Relaxed surfaces of NiMnO3 (R-3)

Miller indices refer to the conventional cell with roughly a = 4.9 Å, c = 13.6 Å. A slab's termination, or an adsorbate's site, needn't be the most stable one. Unless it was free, the lattice is the bulk crystal's, which may come from another functional.

A (0001) slab (6 Mn, 6 Ni and 18 O atoms, net moment 6 μB), relaxed in r2SCAN+U:
30
Lattice="4.9082 0 0 -2.4541 4.2506 0 0 0 27.2833" pbc="T T F"
Ni 0 0 7.552
O 1.797 0.032 8.031
O 3.982 1.54 8.031
O 1.583 2.679 8.031
Mn 0 2.834 9.01
Mn 2.454 1.417 9.155
O 0.837 1.562 10.152
O -1.519 2.745 10.152
O 0.683 4.194 10.152
Ni 0 0 11.065
Ni 0 2.834 11.685
O 1.498 0.079 12.582
O 4.091 1.258 12.582
O 1.774 2.914 12.582
Mn 2.454 1.417 13.504
Mn 0 0 13.78
O 3.272 0.159 14.701
O 0.956 1.338 14.701
O 3.135 2.754 14.701
Ni 0 2.834 15.598
Ni 2.454 1.417 16.218
O -0.683 1.473 17.131
O 1.519 2.923 17.131
O -0.837 4.105 17.131
Mn 0 0 18.128
Mn 0 2.834 18.274
O 0.657 1.385 19.252
O -1.583 2.989 19.252
O 0.926 4.127 19.252
Ni 2.454 1.417 19.731
